Relaxed structures from a DFT study of CoSi2 (Fm-3m); fluorite-type structure, under a constant hydrostatic pressure of 8 GPa, in tension along [111]

They can include metastable forms, forms that only their symmetry keeps from distorting, and reference structures, such as a clean host or a free molecule. Many lattices were held, and may come from another functional.

The crystal (CoSi2), relaxed in r2SCAN with its tensile strain held at 1% and its other strains free, under a hydrostatic pressure of 8 GPa:
{"group": "R-3m", "cell": {"a": 3.699, "c": 9.18}, "sites": [["Co", "3a", 0, 0, 0], ["Si", "6c", 0, 0, 0.2487]]}

The crystal (CoSi2), relaxed in r2SCAN with its tensile strain held at 2.5% and its other strains free, under a hydrostatic pressure of 8 GPa:
{"group": "R-3m", "cell": {"a": 3.683, "c": 9.316}, "sites": [["Co", "3a", 0, 0, 0], ["Si", "6c", 0, 0, 0.2468]]}

The crystal (CoSi2), relaxed in r2SCAN with its tensile strain held at 5% and its other strains free, under a hydrostatic pressure of 8 GPa:
{"group": "R-3m", "cell": {"a": 3.655, "c": 9.543}, "sites": [["Co", "3a", 0, 0, 0], ["Si", "6c", 0, 0, 0.2436]]}

The crystal (CoSi2), relaxed in r2SCAN with its tensile strain held at 7.5% and its other strains free, under a hydrostatic pressure of 8 GPa:
{"group": "R-3m", "cell": {"a": 3.625, "c": 9.77}, "sites": [["Co", "3a", 0, 0, 0], ["Si", "6c", 0, 0, 0.24]]}

The crystal (CoSi2), relaxed in r2SCAN with its tensile strain held at 10% and its other strains free, under a hydrostatic pressure of 8 GPa:
{"group": "R-3m", "cell": {"a": 3.594, "c": 9.998}, "sites": [["Co", "3a", 0, 0, 0], ["Si", "6c", 0, 0, 0.2365]]}

The crystal (CoSi2), relaxed in r2SCAN with its tensile strain held at 12.5% and its other strains free, under a hydrostatic pressure of 8 GPa:
{"group": "R-3m", "cell": {"a": 3.572, "c": 10.225}, "sites": [["Co", "3a", 0, 0, 0], ["Si", "6c", 0, 0, 0.2346]]}

The crystal (CoSi2), relaxed in r2SCAN with its tensile strain held at 8.75% and its other strains free, under a hydrostatic pressure of 8 GPa:
{"group": "R-3m", "cell": {"a": 3.609, "c": 9.884}, "sites": [["Co", "3a", 0, 0, 0], ["Si", "6c", 0, 0, 0.2382]]}

The crystal (CoSi2), relaxed in r2SCAN with its tensile strain held at 9.38% and its other strains free, under a hydrostatic pressure of 8 GPa:
{"group": "R-3m", "cell": {"a": 3.602, "c": 9.941}, "sites": [["Co", "3a", 0, 0, 0], ["Si", "6c", 0, 0, 0.2374]]}

The crystal (CoSi2), relaxed in r2SCAN with its tensile strain held at 15% and its other strains free, under a hydrostatic pressure of 8 GPa:
{"group": "R-3m", "cell": {"a": 3.555, "c": 10.452}, "sites": [["Co", "3a", 0, 0, 0], ["Si", "6c", 0, 0, 0.2334]]}

The crystal (CoSi2), relaxed in r2SCAN with its tensile strain held at 17.5% and its other strains free, under a hydrostatic pressure of 8 GPa:
{"group": "R-3m", "cell": {"a": 3.538, "c": 10.679}, "sites": [["Co", "3a", 0, 0, 0], ["Si", "6c", 0, 0, 0.2322]]}

The crystal (CoSi2), relaxed in r2SCAN with its tensile strain held at 20% and its other strains free, under a hydrostatic pressure of 8 GPa:
{"group": "R-3m", "cell": {"a": 3.524, "c": 10.906}, "sites": [["Co", "3a", 0, 0, 0], ["Si", "6c", 0, 0, 0.2316]]}

The crystal (CoSi2), relaxed in r2SCAN with its tensile strain held at 22.5% and its other strains free, under a hydrostatic pressure of 8 GPa:
{"group": "R-3m", "cell": {"a": 3.508, "c": 11.134}, "sites": [["Co", "3a", 0, 0, 0], ["Si", "6c", 0, 0, 0.2311]]}

The crystal (CoSi2), relaxed in r2SCAN with its tensile strain held at 25% and its other strains free, under a hydrostatic pressure of 8 GPa:
{"group": "R-3m", "cell": {"a": 3.491, "c": 11.361}, "sites": [["Co", "3a", 0, 0, 0], ["Si", "6c", 0, 0, 0.2305]]}

The crystal (CoSi2), relaxed in r2SCAN with its tensile strain held at 27.5% and its other strains free, under a hydrostatic pressure of 8 GPa:
{"group": "R-3m", "cell": {"a": 3.475, "c": 11.588}, "sites": [["Co", "3a", 0, 0, 0], ["Si", "6c", 0, 0, 0.2298]]}

The crystal (CoSi2), relaxed in r2SCAN with its tensile strain held at 30% and its other strains free, under a hydrostatic pressure of 8 GPa:
{"group": "R-3m", "cell": {"a": 3.458, "c": 11.815}, "sites": [["Co", "3a", 0, 0, 0], ["Si", "6c", 0, 0, 0.229]]}

The crystal (CoSi2), relaxed in r2SCAN with its tensile strain held at 35% and its other strains free, under a hydrostatic pressure of 8 GPa:
{"group": "R-3m", "cell": {"a": 3.413, "c": 12.27}, "sites": [["Co", "3a", 0, 0, 0], ["Si", "6c", 0, 0, 0.2276]]}

The crystal (CoSi2), relaxed in r2SCAN with its tensile strain held at 32.5% and its other strains free, under a hydrostatic pressure of 8 GPa:
{"group": "R-3m", "cell": {"a": 3.437, "c": 12.042}, "sites": [["Co", "3a", 0, 0, 0], ["Si", "6c", 0, 0, 0.2282]]}

The crystal (CoSi2), relaxed in PBEsol with its tensile strain held at 1% and its other strains free, under a hydrostatic pressure of 8 GPa:
{"group": "R-3m", "cell": {"a": 3.699, "c": 9.181}, "sites": [["Co", "3a", 0, 0, 0], ["Si", "6c", 0, 0, 0.2487]]}

The crystal (CoSi2), relaxed in PBEsol with its tensile strain held at 2.5% and its other strains free, under a hydrostatic pressure of 8 GPa:
{"group": "R-3m", "cell": {"a": 3.683, "c": 9.318}, "sites": [["Co", "3a", 0, 0, 0], ["Si", "6c", 0, 0, 0.2469]]}

The crystal (CoSi2), relaxed in PBEsol with its tensile strain held at 5% and its other strains free, under a hydrostatic pressure of 8 GPa:
{"group": "R-3m", "cell": {"a": 3.654, "c": 9.545}, "sites": [["Co", "3a", 0, 0, 0], ["Si", "6c", 0, 0, 0.2437]]}

The crystal (CoSi2), relaxed in PBEsol with its tensile strain held at 7.5% and its other strains free, under a hydrostatic pressure of 8 GPa:
{"group": "R-3m", "cell": {"a": 3.624, "c": 9.772}, "sites": [["Co", "3a", 0, 0, 0], ["Si", "6c", 0, 0, 0.2405]]}

The crystal (CoSi2), relaxed in PBEsol with its tensile strain held at 10% and its other strains free, under a hydrostatic pressure of 8 GPa:
{"group": "R-3m", "cell": {"a": 3.591, "c": 9.999}, "sites": [["Co", "3a", 0, 0, 0], ["Si", "6c", 0, 0, 0.2374]]}

The crystal (CoSi2), relaxed in PBEsol with its tensile strain held at 12.5% and its other strains free, under a hydrostatic pressure of 8 GPa:
{"group": "R-3m", "cell": {"a": 3.568, "c": 10.227}, "sites": [["Co", "3a", 0, 0, 0], ["Si", "6c", 0, 0, 0.2357]]}

The crystal (CoSi2), relaxed in PBEsol with its tensile strain held at 8.75% and its other strains free, under a hydrostatic pressure of 8 GPa:
{"group": "R-3m", "cell": {"a": 3.607, "c": 9.886}, "sites": [["Co", "3a", 0, 0, 0], ["Si", "6c", 0, 0, 0.2389]]}

The crystal (CoSi2), relaxed in PBEsol with its tensile strain held at 9.38% and its other strains free, under a hydrostatic pressure of 8 GPa:
{"group": "R-3m", "cell": {"a": 3.599, "c": 9.943}, "sites": [["Co", "3a", 0, 0, 0], ["Si", "6c", 0, 0, 0.2381]]}

The crystal (CoSi2), relaxed in PBEsol with its tensile strain held at 15% and its other strains free, under a hydrostatic pressure of 8 GPa:
{"group": "R-3m", "cell": {"a": 3.55, "c": 10.454}, "sites": [["Co", "3a", 0, 0, 0], ["Si", "6c", 0, 0, 0.2348]]}

The crystal (CoSi2), relaxed in PBEsol with its tensile strain held at 17.5% and its other strains free, under a hydrostatic pressure of 8 GPa:
{"group": "R-3m", "cell": {"a": 3.532, "c": 10.681}, "sites": [["Co", "3a", 0, 0, 0], ["Si", "6c", 0, 0, 0.2341]]}

The crystal (CoSi2), relaxed in PBEsol with its tensile strain held at 20% and its other strains free, under a hydrostatic pressure of 8 GPa:
{"group": "R-3m", "cell": {"a": 3.516, "c": 10.908}, "sites": [["Co", "3a", 0, 0, 0], ["Si", "6c", 0, 0, 0.2338]]}

The crystal (CoSi2), relaxed in PBEsol with its tensile strain held at 22.5% and its other strains free, under a hydrostatic pressure of 8 GPa:
{"group": "R-3m", "cell": {"a": 3.498, "c": 11.136}, "sites": [["Co", "3a", 0, 0, 0], ["Si", "6c", 0, 0, 0.2334]]}

The crystal (CoSi2), relaxed in PBEsol with its tensile strain held at 25% and its other strains free, under a hydrostatic pressure of 8 GPa:
{"group": "R-3m", "cell": {"a": 3.481, "c": 11.363}, "sites": [["Co", "3a", 0, 0, 0], ["Si", "6c", 0, 0, 0.233]]}

The crystal (CoSi2), relaxed in PBEsol with its tensile strain held at 27.5% and its other strains free, under a hydrostatic pressure of 8 GPa:
{"group": "R-3m", "cell": {"a": 3.464, "c": 11.59}, "sites": [["Co", "3a", 0, 0, 0], ["Si", "6c", 0, 0, 0.2327]]}

The crystal (CoSi2), relaxed in PBEsol with its tensile strain held at 32.5% and its other strains free, under a hydrostatic pressure of 8 GPa:
{"group": "R-3m", "cell": {"a": 3.418, "c": 12.045}, "sites": [["Co", "3a", 0, 0, 0], ["Si", "6c", 0, 0, 0.2319]]}

The crystal (CoSi2), relaxed in PBEsol with its tensile strain held at 35% and its other strains free, under a hydrostatic pressure of 8 GPa:
{"group": "R-3m", "cell": {"a": 3.389, "c": 12.272}, "sites": [["Co", "3a", 0, 0, 0], ["Si", "6c", 0, 0, 0.2314]]}

The crystal (CoSi2), relaxed in PBEsol with its tensile strain held at 30% and its other strains free, under a hydrostatic pressure of 8 GPa:
{"group": "R-3m", "cell": {"a": 3.442, "c": 11.818}, "sites": [["Co", "3a", 0, 0, 0], ["Si", "6c", 0, 0, 0.2323]]}

The crystal (CoSi2), relaxed in RPBE with its tensile strain held at 1% and its other strains free, under a hydrostatic pressure of 8 GPa:
{"group": "R-3m", "cell": {"a": 3.744, "c": 9.29}, "sites": [["Co", "3a", 0, 0, 0], ["Si", "6c", 0, 0, 0.2487]]}

The crystal (CoSi2), relaxed in RPBE with its tensile strain held at 2.5% and its other strains free, under a hydrostatic pressure of 8 GPa:
{"group": "R-3m", "cell": {"a": 3.726, "c": 9.427}, "sites": [["Co", "3a", 0, 0, 0], ["Si", "6c", 0, 0, 0.2466]]}

The crystal (CoSi2), relaxed in RPBE with its tensile strain held at 5% and its other strains free, under a hydrostatic pressure of 8 GPa:
{"group": "R-3m", "cell": {"a": 3.697, "c": 9.657}, "sites": [["Co", "3a", 0, 0, 0], ["Si", "6c", 0, 0, 0.2433]]}

The crystal (CoSi2), relaxed in RPBE with its tensile strain held at 7.5% and its other strains free, under a hydrostatic pressure of 8 GPa:
{"group": "R-3m", "cell": {"a": 3.665, "c": 9.887}, "sites": [["Co", "3a", 0, 0, 0], ["Si", "6c", 0, 0, 0.2396]]}

The crystal (CoSi2), relaxed in RPBE with its tensile strain held at 10% and its other strains free, under a hydrostatic pressure of 8 GPa:
{"group": "R-3m", "cell": {"a": 3.633, "c": 10.117}, "sites": [["Co", "3a", 0, 0, 0], ["Si", "6c", 0, 0, 0.2362]]}

The crystal (CoSi2), relaxed in RPBE with its tensile strain held at 12.5% and its other strains free, under a hydrostatic pressure of 8 GPa:
{"group": "R-3m", "cell": {"a": 3.612, "c": 10.347}, "sites": [["Co", "3a", 0, 0, 0], ["Si", "6c", 0, 0, 0.2345]]}

The crystal (CoSi2), relaxed in RPBE with its tensile strain held at 8.75% and its other strains free, under a hydrostatic pressure of 8 GPa:
{"group": "R-3m", "cell": {"a": 3.649, "c": 10.002}, "sites": [["Co", "3a", 0, 0, 0], ["Si", "6c", 0, 0, 0.2378]]}

The crystal (CoSi2), relaxed in RPBE with its tensile strain held at 15% and its other strains free, under a hydrostatic pressure of 8 GPa:
{"group": "R-3m", "cell": {"a": 3.594, "c": 10.577}, "sites": [["Co", "3a", 0, 0, 0], ["Si", "6c", 0, 0, 0.2333]]}

The crystal (CoSi2), relaxed in RPBE with its tensile strain held at 17.5% and its other strains free, under a hydrostatic pressure of 8 GPa:
{"group": "R-3m", "cell": {"a": 3.578, "c": 10.807}, "sites": [["Co", "3a", 0, 0, 0], ["Si", "6c", 0, 0, 0.2327]]}

The crystal (CoSi2), relaxed in RPBE with its tensile strain held at 20% and its other strains free, under a hydrostatic pressure of 8 GPa:
{"group": "R-3m", "cell": {"a": 3.562, "c": 11.037}, "sites": [["Co", "3a", 0, 0, 0], ["Si", "6c", 0, 0, 0.2319]]}

The crystal (CoSi2), relaxed in RPBE with its tensile strain held at 22.5% and its other strains free, under a hydrostatic pressure of 8 GPa:
{"group": "R-3m", "cell": {"a": 3.544, "c": 11.267}, "sites": [["Co", "3a", 0, 0, 0], ["Si", "6c", 0, 0, 0.2312]]}

The crystal (CoSi2), relaxed in RPBE with its tensile strain held at 25% and its other strains free, under a hydrostatic pressure of 8 GPa:
{"group": "R-3m", "cell": {"a": 3.526, "c": 11.497}, "sites": [["Co", "3a", 0, 0, 0], ["Si", "6c", 0, 0, 0.2306]]}

The crystal (CoSi2), relaxed in RPBE with its tensile strain held at 27.5% and its other strains free, under a hydrostatic pressure of 8 GPa:
{"group": "R-3m", "cell": {"a": 3.509, "c": 11.727}, "sites": [["Co", "3a", 0, 0, 0], ["Si", "6c", 0, 0, 0.2301]]}

The crystal (CoSi2), relaxed in RPBE with its tensile strain held at 32.5% and its other strains free, under a hydrostatic pressure of 8 GPa:
{"group": "R-3m", "cell": {"a": 3.465, "c": 12.187}, "sites": [["Co", "3a", 0, 0, 0], ["Si", "6c", 0, 0, 0.2288]]}

The crystal (CoSi2), relaxed in RPBE with its tensile strain held at 35% and its other strains free, under a hydrostatic pressure of 8 GPa:
{"group": "R-3m", "cell": {"a": 3.434, "c": 12.417}, "sites": [["Co", "3a", 0, 0, 0], ["Si", "6c", 0, 0, 0.2283]]}

The crystal (CoSi2), relaxed in RPBE with its tensile strain held at 30% and its other strains free, under a hydrostatic pressure of 8 GPa:
{"group": "R-3m", "cell": {"a": 3.488, "c": 11.957}, "sites": [["Co", "3a", 0, 0, 0], ["Si", "6c", 0, 0, 0.2294]]}

The crystal (CoSi2), relaxed in RPBE with its tensile strain held at 9.38% and its other strains free, under a hydrostatic pressure of 8 GPa:
{"group": "R-3m", "cell": {"a": 3.641, "c": 10.06}, "sites": [["Co", "3a", 0, 0, 0], ["Si", "6c", 0, 0, 0.237]]}
